Relaxed structures from a DFT study of F on O's site in amorphous In-Ga-Zn oxide (In:Ga:Zn = 4:1:1)

They can include metastable forms and reference structures, such as a clean host or a free molecule. Learned potentials proposed many of the starting structures, and made any amorphous part.

A periodic cell (FGa12In48O101Zn12, charge +1), relaxed in r2SCAN:
174
Lattice="13.1555 0 0 0 13.1555 0 0 0 13.1555" pbc="T T T"
O 1.117 0.595 0.145
O 4.926 3.413 0.19
In 3.562 7.281 0.151
Ga 11.267 1.3 0.423
In 8.879 3.746 0.518
In 7.132 6.895 0.467
O 9.58 11.128 0.634
O 2.388 5.527 0.747
In 6.005 1.661 0.818
O 2.454 11.478 0.815
O 9.615 1.746 1.039
In 3.006 0.422 1.108
O 12.14 5.282 1.186
In 10.511 6.662 1.191
O 0.777 8.229 1.243
In 0.4 11.954 1.252
O 11.654 12.891 1.252
O 5.354 10.955 1.408
O 7.417 0.172 1.588
O 8.83 7.946 1.617
In 3.74 4.187 1.656
O 7.374 3.048 1.839
In 3.586 9.969 1.925
In 0.719 6.239 1.96
F 12.02 2.532 2.092
O 6.4 5.875 2.091
O 3.78 7.89 2.143
O 2.739 2.388 2.221
O 9.742 4.729 2.175
O 4.762 0.553 2.407
O 12.305 10.684 2.517
In 10.397 11.493 2.561
Ga 11.668 4.367 2.723
O 1.31 0.067 2.907
In 8.573 1.494 2.912
In 6.295 12.058 2.88
O 11.79 7.271 2.961
In 0.838 2.195 3.218
O 0.528 4.334 3.207
In 13.13 8.916 3.17
In 7.767 4.843 3.257
O 8.44 10.942 3.339
In 5.124 6.958 3.414
O 6.27 8.741 3.445
O 1.989 10.098 3.387
In 8.342 8.737 3.51
O 3.881 5.041 3.552
O 1.535 6.994 3.847
O 10.082 0.037 3.874
In 3.81 1.62 3.965
O 7.282 0.379 4.267
O 8.696 6.535 4.337
O 8.366 3.112 4.419
O 5.225 11.128 4.406
O 5.359 2.817 4.533
O 11.169 4.716 4.495
In 1.637 11.913 4.591
In 2.07 5.077 4.67
In 10.775 6.943 4.731
O 10.13 8.984 4.708
O 12.61 2.027 4.789
O 6.275 5.627 4.795
Zn 8.57 12.198 4.878
O 2.171 2.74 5.01
In 2.419 8.678 4.968
In 11.654 0.293 5.228
Ga 5.819 9.486 5.234
O 3.099 0.198 5.295
O 4.481 8.059 5.28
O 0.141 8.799 5.4
O 12.862 11.798 5.382
Ga 5.084 4.381 5.465
Zn 9.503 4.127 5.56
In 6.941 1.964 5.668
O 7.499 8.619 5.699
Ga 7.385 6.711 5.899
In 12.464 3.773 5.988
O 2.683 10.614 5.967
In 4.529 12.068 6.206
O 0.775 5.184 6.272
O 3.699 5.262 6.336
Ga 1.911 1.84 6.644
In 9.254 9.421 6.558
Zn 12.684 10.243 6.601
O 8.797 11.526 6.633
O 11.402 6.729 6.729
O 8.393 5.367 6.754
In 0.35 7.153 6.82
O 2.408 7.738 6.848
O 5.794 0.548 6.925
O 8.513 1.36 6.892
O 5.649 10.421 6.917
O 5.95 3.582 6.993
Ga 4.215 7.093 6.999
O 10.677 3.737 7.052
O 11.201 0.46 7.249
O 6.094 6.915 7.321
O 1.415 0.269 7.512
O 0.341 2.674 7.514
O 10.989 9.996 7.686
O 3.229 2.516 7.785
Ga 2.459 10.469 7.799
Zn 10.53 11.86 7.843
Zn 10.008 2.112 7.853
In 7.639 12.911 7.862
In 10.073 5.779 8.04
O 8.992 7.994 8.11
O 0.698 10.372 8.181
O 3.631 11.929 8.214
Zn 12.856 0.476 8.325
In 5.184 1.986 8.409
In 3.208 4.546 8.374
In 7.215 4.48 8.435
O 3.882 6.509 8.825
Zn 7.124 7.79 8.807
O 0.572 7.066 8.87
O 3.465 9.339 8.881
In 5.17 10.586 9.047
O 7.001 2.479 9.218
In 2.504 0.21 9.328
Ga 0.412 3.28 9.254
O 9.109 4.43 9.278
O 9.146 12.165 9.329
In 10.359 8.809 9.527
O 6.546 12.212 9.452
O 11.964 12.344 9.578
O 10.067 1.706 9.749
O 1.661 4.518 9.725
In 2.304 7.834 9.714
O 6.855 9.497 9.665
O 12.128 4.232 9.895
O 6.992 6.066 9.911
O 10.383 6.687 10.005
O 4.262 1.074 10.08
O 0.762 1.601 10.072
O 4.556 3.978 10.052
Ga 10.451 -0.001 10.241
In 12.385 6.358 10.236
In 0.092 10.688 10.196
Ga 7.916 10.933 10.289
O 12.17 8.898 10.467
O 1.678 12.03 10.639
Zn 8.108 2.228 10.704
In 5.034 5.96 10.653
Zn 10.915 3.127 10.862
Zn 8.875 5.473 10.928
O 9.425 9.993 10.954
O 1.535 9.21 11.188
O 4.661 11.222 11.158
Zn 5.641 13.017 11.184
O 3.035 6.613 11.337
In 4.044 2.581 11.594
O 9.216 3.441 11.718
In 1.683 5.062 11.844
In 2.743 10.783 11.913
Ga 0.72 1.741 11.96
O 0.193 6.464 12.009
O 7.296 11.54 11.958
O 10.315 0.007 12.061
O 7.101 1.188 12.062
O 2.056 3.05 12.188
O 12.114 2.255 12.286
In 13.004 8.6 12.526
O 5.357 6.425 12.636
O 12.888 10.815 12.572
O 4.426 0.775 12.745
O 7.208 8.72 12.674
In 5.801 10.202 12.67
Zn 11.188 11.536 12.755
O 8.792 5.829 12.868
In 9.194 9.232 12.945
O 10.993 8.193 13.038
O 3.869 9.295 12.962
In 8.434 12.92 13.002

A periodic cell (FGa12In48O101Zn12, charge +1), relaxed in HSE06:
174
Lattice="13.1555 0 0 0 13.1555 0 0 0 13.1555" pbc="T T T"
O 1.148 0.604 0.15
O 4.9 3.398 0.221
In 3.608 7.277 0.152
Ga 11.261 1.298 0.43
In 8.898 3.759 0.521
In 7.152 6.898 0.472
O 9.593 11.119 0.617
O 2.4 5.545 0.741
In 6.018 1.67 0.805
O 2.463 11.488 0.819
In 3.022 0.423 1.103
O 9.632 1.771 1.059
O 12.161 5.315 1.205
In 10.531 6.682 1.209
O 0.736 8.228 1.238
O 11.658 12.889 1.239
In 0.409 11.968 1.257
O 5.34 10.941 1.434
O 7.426 0.168 1.579
O 8.852 7.944 1.626
In 3.686 4.16 1.658
O 7.39 3.049 1.82
In 3.567 9.954 1.908
In 0.741 6.254 1.96
F 12.037 2.547 2.095
O 6.434 5.896 2.097
O 3.809 7.888 2.129
O 2.734 2.363 2.245
O 9.757 4.744 2.161
O 4.776 0.57 2.388
O 12.315 10.702 2.539
In 10.409 11.492 2.54
Ga 11.691 4.375 2.72
O 1.282 0.065 2.912
In 8.573 1.499 2.9
In 6.275 12.085 2.87
O 11.78 7.289 2.978
In 0.847 2.189 3.25
O 0.558 4.327 3.197
In 7.775 4.841 3.246
In 13.121 8.919 3.159
O 8.488 10.919 3.316
In 5.128 6.943 3.41
O 2.003 10.084 3.383
O 3.865 5.036 3.528
O 6.293 8.7 3.474
In 8.349 8.732 3.506
O 1.548 6.993 3.831
O 10.1 0.027 3.863
In 3.818 1.603 3.971
O 7.307 0.387 4.252
O 8.696 6.502 4.346
O 8.358 3.108 4.411
O 5.337 11.132 4.441
O 11.173 4.714 4.481
O 5.343 2.795 4.572
In 1.649 11.9 4.57
In 2.076 5.083 4.659
In 10.764 6.929 4.728
O 10.106 8.948 4.726
O 12.605 2.039 4.8
O 6.264 5.607 4.788
Zn 8.579 12.174 4.841
O 2.182 2.706 5.026
In 2.414 8.67 4.966
O 3.161 0.106 5.202
In 11.675 0.29 5.193
Ga 5.832 9.463 5.246
O 4.471 8.054 5.267
O 0.144 8.79 5.394
O 12.894 11.823 5.392
Zn 9.49 4.147 5.55
Ga 5.097 4.364 5.5
In 6.948 1.946 5.665
O 7.502 8.602 5.722
Ga 7.368 6.699 5.886
In 12.438 3.785 5.989
O 2.678 10.597 5.962
O 0.754 5.188 6.223
In 4.537 12.04 6.203
O 3.701 5.243 6.346
In 9.254 9.401 6.562
Zn 12.69 10.244 6.589
O 8.772 11.502 6.61
Ga 1.888 1.933 6.698
O 11.403 6.7 6.712
O 8.381 5.377 6.762
In 0.348 7.141 6.806
O 2.398 7.708 6.822
O 5.788 0.534 6.927
O 5.618 10.393 6.937
O 8.455 1.349 6.957
O 5.982 3.569 7.001
O 10.656 3.723 7.036
Ga 4.202 7.077 6.982
O 11.196 0.434 7.209
O 6.076 6.908 7.303
O 1.452 0.333 7.524
O 0.338 2.723 7.526
O 10.983 9.996 7.668
Zn 10.005 2.089 7.835
O 3.25 2.572 7.799
Ga 2.449 10.487 7.79
Zn 10.493 11.851 7.824
In 7.613 12.845 7.838
In 10.05 5.814 8.029
O 9.004 8.001 8.128
O 0.689 10.46 8.172
O 3.625 11.934 8.21
Zn 12.859 0.392 8.265
In 5.194 1.977 8.392
In 7.22 4.494 8.445
In 3.211 4.571 8.419
O 3.87 6.529 8.827
Zn 7.114 7.792 8.785
O 0.537 7.139 8.862
O 3.421 9.353 8.886
In 5.138 10.575 9.057
In 2.515 0.209 9.343
O 6.913 2.577 9.308
Ga 0.429 3.256 9.282
O 9.111 4.472 9.274
O 9.132 12.129 9.321
O 6.535 12.189 9.444
In 10.389 8.807 9.529
O 11.957 12.371 9.58
O 10.023 1.687 9.744
O 1.611 4.579 9.712
In 2.287 7.847 9.725
O 6.805 9.482 9.668
O 12.126 4.17 9.909
O 6.97 6.075 9.894
O 10.458 6.694 9.972
O 4.259 1.097 10.07
O 0.826 1.612 10.104
O 4.48 4.03 10.122
In 12.428 6.252 10.192
In 0.105 10.725 10.194
Ga 10.42 13.14 10.229
Ga 7.887 10.897 10.288
O 12.15 9.015 10.499
O 1.692 12.032 10.644
Zn 8.096 2.229 10.716
In 5.037 5.984 10.655
Zn 10.902 3.078 10.874
Zn 8.892 5.478 10.93
O 9.37 9.931 10.938
O 1.53 9.222 11.19
O 4.649 11.214 11.174
Zn 5.629 13.013 11.178
O 3.05 6.644 11.342
In 4.041 2.589 11.605
O 9.215 3.446 11.727
In 1.714 5.093 11.844
In 2.733 10.778 11.922
Ga 0.738 1.759 11.983
O 0.206 6.473 11.959
O 7.28 11.526 11.952
O 7.108 1.166 12.072
O 10.288 13.152 12.05
O 2.059 3.087 12.192
O 12.119 2.226 12.29
In 12.99 8.606 12.503
O 5.386 6.442 12.625
O 12.91 10.828 12.611
O 4.429 0.79 12.74
O 7.203 8.745 12.742
In 5.79 10.209 12.691
Zn 11.207 11.553 12.754
O 8.792 5.835 12.862
In 9.197 9.226 12.944
O 10.99 8.193 13.039
O 3.862 9.296 12.967
In 8.421 12.885 12.995

A periodic cell (FGa12In48O101Zn12, charge -1), relaxed in r2SCAN:
174
Lattice="13.1555 0 0 0 13.1555 0 0 0 13.1555" pbc="T T T"
O 1.101 0.482 0.048
O 4.947 3.384 0.237
Ga 12.761 3.871 0.164
In 3.459 7.252 0.209
Ga 11.2 1.246 0.371
In 8.852 3.76 0.524
In 7.094 6.81 0.518
O 9.549 11.071 0.625
O 2.395 5.507 0.837
O 2.44 11.457 0.847
In 5.967 1.61 0.924
In 2.955 0.43 1.137
O 12.042 5.258 1.054
O 11.599 12.841 1.219
O 9.804 1.941 1.272
O 0.781 8.141 1.296
In 0.37 11.955 1.26
In 10.485 6.626 1.411
O 5.401 10.901 1.393
O 7.505 0.144 1.628
F 12.633 2.474 1.607
O 8.767 7.928 1.637
In 3.803 4.235 1.731
O 7.345 2.974 1.865
In 3.611 9.964 1.926
O 9.346 4.996 2.079
O 6.23 5.806 2.105
In 0.577 6.149 2.118
O 2.828 2.378 2.237
O 3.784 7.906 2.179
O 4.781 0.478 2.443
O 12.293 10.647 2.495
In 10.377 11.453 2.558
O 1.331 0.089 2.87
In 6.341 12.009 2.887
In 8.613 1.53 2.958
O 11.848 7.258 2.996
In 0.89 2.305 3.223
O 0.878 4.396 3.242
In 0.022 8.912 3.197
In 7.672 4.849 3.292
O 2.02 10.102 3.391
O 8.435 10.919 3.372
In 5.102 6.972 3.47
O 6.258 8.731 3.466
In 8.327 8.698 3.546
O 3.956 5.04 3.684
O 1.557 7.056 3.911
O 10.111 13.145 3.884
In 3.823 1.585 3.994
O 7.305 0.383 4.285
O 8.656 6.579 4.418
O 8.323 3.131 4.476
O 5.298 11.116 4.454
In 1.702 11.907 4.548
O 5.354 2.798 4.567
O 12.586 2.056 4.694
O 11.059 4.883 4.674
O 10.155 8.977 4.691
In 2.118 5.152 4.756
In 10.794 6.928 4.803
O 6.294 5.628 4.876
Zn 8.598 12.217 4.898
In 2.433 8.685 4.998
In 11.764 0.262 5.136
O 2.199 2.685 5.07
O 3.167 0.101 5.247
O 4.486 8.061 5.325
Ga 5.831 9.472 5.274
O 12.93 11.755 5.297
O 0.141 8.815 5.425
Zn 9.483 4.211 5.548
Ga 5.059 4.383 5.466
In 6.938 1.958 5.689
O 7.5 8.643 5.715
In 12.416 3.839 5.835
Ga 7.418 6.726 5.962
O 2.703 10.591 5.989
In 4.545 12.039 6.239
O 0.75 5.215 6.307
O 3.703 5.246 6.422
In 9.273 9.462 6.526
Zn 12.7 10.28 6.592
Ga 1.812 1.92 6.713
O 8.778 11.543 6.658
O 8.473 1.331 6.945
O 8.444 5.427 6.907
O 11.362 6.869 6.897
In 0.332 7.184 6.858
O 2.41 7.739 6.877
O 5.773 0.552 6.966
O 5.959 3.576 7.018
O 5.648 10.399 6.983
O 11.264 0.347 7.136
O 10.658 3.653 7.054
Ga 4.198 7.088 7.052
O 6.076 6.951 7.342
O 1.346 0.317 7.519
O 0.249 2.755 7.467
Zn 10.111 1.935 7.684
O 11.016 10.031 7.653
Ga 2.448 10.42 7.811
O 3.175 2.51 7.863
Zn 10.518 11.867 7.887
In 7.6 12.877 7.886
In 10.289 5.52 8.104
O 8.82 8.321 8.186
O 0.69 10.366 8.189
O 3.597 11.908 8.226
Zn 12.777 0.55 8.43
In 5.163 2.022 8.425
In 3.138 4.546 8.454
In 7.228 4.497 8.452
Zn 7.033 7.881 8.808
O 3.864 6.502 8.882
O 0.581 7.113 8.899
O 3.434 9.313 8.93
In 5.115 10.579 9.099
Ga 0.238 3.362 9.213
In 2.491 0.231 9.289
O 6.99 2.505 9.272
O 9.129 12.264 9.385
O 10.693 1.691 9.513
O 9.089 4.414 9.46
In 10.326 8.892 9.475
O 6.534 12.168 9.481
O 11.928 12.266 9.614
O 11.949 4.443 9.685
O 1.556 4.499 9.755
In 2.288 7.811 9.815
O 6.934 6.108 9.872
O 10.294 6.768 9.919
O 6.718 9.474 9.861
O 0.631 1.637 9.99
O 4.283 1.032 10.079
O 4.567 3.959 10.063
In 0.086 10.667 10.204
Ga 10.482 0.067 10.266
In 12.324 6.557 10.264
Ga 7.875 10.918 10.319
Zn 10.52 3.365 10.474
O 12.102 8.899 10.495
O 1.652 12.076 10.634
In 4.995 5.943 10.704
Zn 8.728 5.815 10.819
Zn 7.784 2.318 10.912
O 9.408 10.03 10.983
O 1.498 9.248 11.214
O 4.606 11.198 11.192
Zn 5.561 12.957 11.254
O 2.976 6.521 11.385
In 4.114 2.532 11.628
Ga 0.763 1.637 11.858
O 9.265 2.961 11.85
In 1.593 4.976 11.921
In 2.692 10.819 11.95
O 0.225 6.601 11.962
O 7.226 11.481 11.984
O 10.263 0.049 12.092
O 6.973 1.09 12.143
O 2.144 2.875 12.092
O 12.132 2.299 12.307
In 12.965 8.596 12.621
In 5.766 10.077 12.637
O 12.849 10.791 12.587
O 8.585 5.71 12.692
O 5.298 6.462 12.662
O 7.203 8.628 12.678
Zn 11.137 11.499 12.735
O 4.399 0.721 12.802
In 9.178 9.151 12.954
O 3.811 9.261 12.96
In 8.371 12.822 13.002
O 10.953 8.095 13.115

A periodic cell (FGa12In48O101Zn12, charge -1), relaxed in HSE06:
174
Lattice="13.1555 0 0 0 13.1555 0 0 0 13.1555" pbc="T T T"
O 1.118 0.478 0.046
Ga 12.792 3.916 0.18
In 3.591 7.214 0.166
Ga 11.181 1.271 0.379
O 4.781 3.369 0.359
In 8.862 3.782 0.521
In 7.153 6.845 0.498
O 9.54 11.104 0.616
O 2.384 5.591 0.767
O 2.42 11.429 0.827
In 5.933 1.66 0.95
In 2.969 0.37 1.123
O 12.099 5.307 1.101
O 11.593 12.859 1.199
O 9.793 1.956 1.287
O 0.718 8.203 1.324
In 0.355 11.964 1.254
In 10.529 6.651 1.435
O 5.349 10.887 1.428
O 7.483 0.156 1.629
F 12.63 2.505 1.639
O 8.83 7.957 1.654
O 7.351 2.999 1.838
In 3.46 4.149 1.789
In 3.559 9.915 1.889
O 9.379 5.013 2.055
O 6.357 5.919 2.117
In 0.629 6.208 2.096
O 3.817 7.877 2.137
O 2.777 2.221 2.27
O 4.788 0.467 2.442
O 12.271 10.678 2.51
In 10.367 11.487 2.54
O 1.273 0.024 2.885
In 8.59 1.55 2.947
In 6.322 12.019 2.878
O 1.201 4.353 3.007
O 11.851 7.267 3.038
In 0.871 2.259 3.242
In 13.128 8.942 3.211
In 7.71 4.874 3.274
In 5.123 6.956 3.445
O 2.024 10.071 3.392
O 8.463 10.913 3.357
O 6.277 8.716 3.49
In 8.335 8.695 3.55
O 3.985 5.016 3.658
O 1.581 7.028 3.893
O 10.132 13.148 3.888
In 3.82 1.53 4.015
O 7.326 0.405 4.274
O 8.669 6.558 4.429
O 8.306 3.14 4.465
O 5.412 11.136 4.51
In 1.696 11.868 4.542
O 5.321 2.746 4.616
O 12.566 2.068 4.697
O 11.071 4.865 4.684
In 2.153 5.144 4.724
O 10.142 8.944 4.72
In 10.791 6.907 4.818
O 6.302 5.605 4.864
Zn 8.598 12.213 4.872
In 2.428 8.66 4.987
In 11.776 0.255 5.135
O 2.176 2.628 5.07
O 3.189 0.02 5.214
O 4.477 8.042 5.294
Ga 5.84 9.446 5.281
O 12.943 11.763 5.322
O 0.148 8.796 5.42
Zn 9.473 4.215 5.541
Ga 5.073 4.363 5.46
In 6.941 1.945 5.692
O 7.509 8.628 5.725
In 12.384 3.819 5.879
Ga 7.412 6.713 5.95
O 2.697 10.558 5.986
O 0.722 5.212 6.186
In 4.554 12.005 6.252
O 3.708 5.217 6.409
In 9.266 9.469 6.527
Zn 12.702 10.263 6.596
O 8.764 11.544 6.642
Ga 1.812 1.959 6.755
In 0.346 7.151 6.839
O 2.411 7.702 6.848
O 8.452 5.436 6.914
O 11.386 6.822 6.892
O 5.772 0.531 6.977
O 8.441 1.327 6.98
O 5.983 3.566 7.02
Ga 4.197 7.057 7.019
O 5.601 10.343 7.005
O 11.28 0.35 7.132
O 10.634 3.641 7.061
O 6.067 6.957 7.314
O 0.266 2.804 7.49
O 1.362 0.365 7.572
O 11.005 10.041 7.647
Zn 10.099 1.914 7.689
O 3.216 2.542 7.846
Ga 2.447 10.403 7.806
Zn 10.508 11.876 7.883
In 7.592 12.847 7.879
In 10.293 5.511 8.104
O 8.812 8.374 8.2
O 0.692 10.385 8.189
O 3.592 11.888 8.227
In 5.177 2.005 8.425
In 7.253 4.48 8.439
Zn 12.776 0.551 8.47
In 3.175 4.538 8.48
Zn 7.025 7.889 8.779
O 3.872 6.49 8.86
O 0.583 7.128 8.879
O 3.406 9.305 8.947
In 5.097 10.557 9.112
Ga 0.246 3.376 9.249
In 2.508 0.2 9.311
O 6.963 2.537 9.302
O 9.119 12.255 9.379
O 10.684 1.68 9.517
O 9.102 4.414 9.452
In 10.312 8.915 9.482
O 6.526 12.142 9.467
O 11.916 12.265 9.635
O 1.57 4.52 9.74
O 11.956 4.461 9.694
O 6.941 6.096 9.826
In 2.282 7.798 9.823
O 10.302 6.783 9.886
O 6.69 9.46 9.877
O 0.613 1.658 10.022
O 4.267 1.052 10.083
O 4.558 3.962 10.112
In 12.321 6.59 10.242
In 0.085 10.667 10.194
Ga 10.46 0.06 10.267
Ga 7.843 10.903 10.332
Zn 10.526 3.359 10.47
O 12.086 8.923 10.478
O 1.653 12.055 10.632
In 5.017 5.943 10.663
Zn 8.729 5.825 10.796
Zn 7.771 2.339 10.937
O 9.374 10.023 10.99
O 1.481 9.25 11.207
O 4.595 11.195 11.203
Zn 5.545 12.965 11.264
O 3.013 6.525 11.361
In 4.097 2.544 11.667
Ga 0.754 1.669 11.892
O 9.263 2.991 11.855
In 1.581 5.009 11.897
O 0.236 6.653 11.916
In 2.686 10.792 11.936
O 7.194 11.519 11.982
O 10.222 0.071 12.088
O 2.137 2.898 12.089
O 6.952 1.129 12.173
O 12.13 2.311 12.344
O 5.394 6.48 12.588
In 12.959 8.614 12.62
O 12.829 10.798 12.594
O 8.591 5.717 12.667
In 5.758 10.11 12.671
Zn 11.13 11.544 12.73
O 4.402 0.723 12.806
O 7.22 8.701 12.754
O 3.82 9.244 12.942
In 9.204 9.178 12.979
In 8.341 12.847 13.005
O 10.958 8.101 13.108

A periodic cell (Ga12In48O102Zn12), relaxed in r2SCAN:
174
Lattice="13.1555 0 0 0 13.1555 0 0 0 13.1555" pbc="T T T"
O 1.118 0.565 0.144
In 3.6 7.259 0.123
O 4.898 3.402 0.188
In 7.177 6.885 0.42
In 8.882 3.703 0.479
O 9.603 11.142 0.589
O 2.393 5.542 0.744
Ga 11.449 1.511 0.808
O 2.446 11.435 0.784
In 5.949 1.644 0.854
O 9.619 1.709 1.024
In 2.981 0.385 1.144
O 12.159 5.265 1.191
In 10.544 6.639 1.189
In 0.392 11.929 1.22
O 11.649 12.886 1.199
O 0.79 8.236 1.254
O 5.356 10.942 1.395
O 7.412 0.162 1.572
O 8.861 7.922 1.582
In 3.691 4.165 1.652
O 7.365 3.037 1.811
In 3.585 9.942 1.885
In 0.72 6.239 1.986
O 9.735 4.715 2.125
O 6.441 5.894 2.059
O 3.81 7.872 2.109
O 2.744 2.363 2.234
O 12.057 2.458 2.287
O 4.762 0.528 2.424
O 12.31 10.668 2.485
In 10.411 11.497 2.503
Ga 11.674 4.246 2.668
O 1.34 0.033 2.874
In 8.579 1.488 2.888
O 11.821 7.283 2.943
In 6.316 12.038 2.867
In 0.82 2.209 3.19
O 0.631 4.381 3.218
In 7.78 4.829 3.217
In -0.001 8.926 3.175
O 8.462 10.928 3.307
In 5.15 6.947 3.386
O 6.292 8.732 3.418
O 2.019 10.078 3.373
O 3.926 5.033 3.542
In 8.363 8.717 3.474
O 10.119 0.027 3.842
O 1.586 7.007 3.853
In 3.806 1.613 3.987
O 7.317 0.371 4.26
O 8.728 6.506 4.318
O 8.382 3.104 4.392
O 11.209 4.69 4.449
O 5.268 11.117 4.407
O 5.389 2.802 4.495
In 1.671 11.893 4.559
In 2.104 5.077 4.668
In 10.81 6.918 4.706
O 10.14 8.956 4.68
O 6.299 5.612 4.772
Zn 8.616 12.185 4.844
O 12.881 1.945 4.996
O 2.256 2.773 5.037
In 2.445 8.664 4.965
In 11.736 0.269 5.148
Ga 5.836 9.47 5.218
O 3.117 0.149 5.266
O 4.505 8.039 5.26
O 12.89 11.734 5.309
Ga 5.085 4.369 5.417
O 0.157 8.776 5.393
Zn 9.527 4.139 5.507
In 6.956 1.963 5.65
O 7.508 8.598 5.668
Ga 7.402 6.696 5.877
In 12.489 3.8 5.98
O 2.706 10.589 5.959
In 4.535 12.048 6.198
O 0.816 5.191 6.284
O 3.724 5.255 6.325
In 9.257 9.406 6.521
Ga 1.804 1.882 6.637
Zn 12.704 10.238 6.581
O 8.778 11.504 6.6
O 8.404 5.352 6.731
O 11.424 6.704 6.71
In 0.372 7.157 6.831
O 5.794 0.545 6.905
O 8.503 1.402 6.921
O 2.439 7.743 6.861
O 5.645 10.395 6.914
O 5.938 3.563 6.97
O 10.687 3.758 7.01
Ga 4.235 7.07 6.986
O 11.184 0.397 7.122
O 6.112 6.904 7.304
O 1.32 0.312 7.512
O 0.301 2.742 7.587
O 10.992 9.965 7.643
Zn 10.069 2.091 7.788
O 3.184 2.493 7.788
Ga 2.479 10.431 7.792
Zn 10.549 11.837 7.788
In 7.638 12.907 7.825
In 10.091 5.745 8.018
O 8.986 7.981 8.069
O 0.721 10.255 8.156
O 3.611 11.926 8.198
Zn 12.739 0.616 8.361
In 5.145 1.972 8.391
In 3.183 4.524 8.359
In 7.223 4.465 8.384
O 3.892 6.478 8.811
Zn 7.129 7.794 8.792
O 0.591 7.016 8.877
O 3.483 9.332 8.909
In 5.178 10.592 9.042
O 6.985 2.457 9.191
O 9.11 4.383 9.248
In 2.447 0.221 9.293
Ga 0.372 3.306 9.335
O 9.145 12.231 9.262
O 6.545 12.224 9.435
O 10.791 1.678 9.522
In 10.349 8.806 9.483
O 11.975 12.231 9.482
O 6.875 9.512 9.646
In 2.315 7.813 9.708
O 1.687 4.495 9.759
O 6.998 6.042 9.874
O 4.558 3.937 10.043
O 12.146 4.283 10.048
O 10.354 6.679 9.968
O 4.231 1.056 10.072
O 0.769 1.614 10.124
In 0.093 10.644 10.157
Ga 10.515 13.15 10.15
In 12.363 6.424 10.274
Ga 7.928 10.975 10.27
O 12.162 8.841 10.44
In 5.038 5.921 10.625
O 1.682 11.988 10.59
Zn 7.815 2.345 10.819
Zn 10.953 3.032 10.927
Zn 8.882 5.453 10.87
O 9.429 10.006 10.896
O 4.673 11.214 11.15
O 1.528 9.192 11.182
Zn 5.597 13.009 11.19
O 3.048 6.589 11.326
In 3.99 2.557 11.6
O 9.191 3.301 11.67
In 1.656 5.068 11.856
In 2.751 10.767 11.881
O 7.307 11.565 11.945
O 10.218 13.137 11.91
Ga 0.689 1.75 12.007
O 0.205 6.5 12.032
O 6.994 1.184 12.104
O 2.032 3.062 12.244
O 12.109 2.255 12.406
In 13.008 8.617 12.544
O 12.855 10.812 12.54
O 5.398 6.424 12.591
O 7.252 8.727 12.655
In 5.832 10.202 12.656
Zn 11.204 11.684 12.683
O 4.367 0.759 12.76
O 8.791 5.755 12.803
O 3.897 9.276 12.923
In 9.241 9.256 12.905
O 10.995 8.145 12.992
In 8.461 12.968 12.985
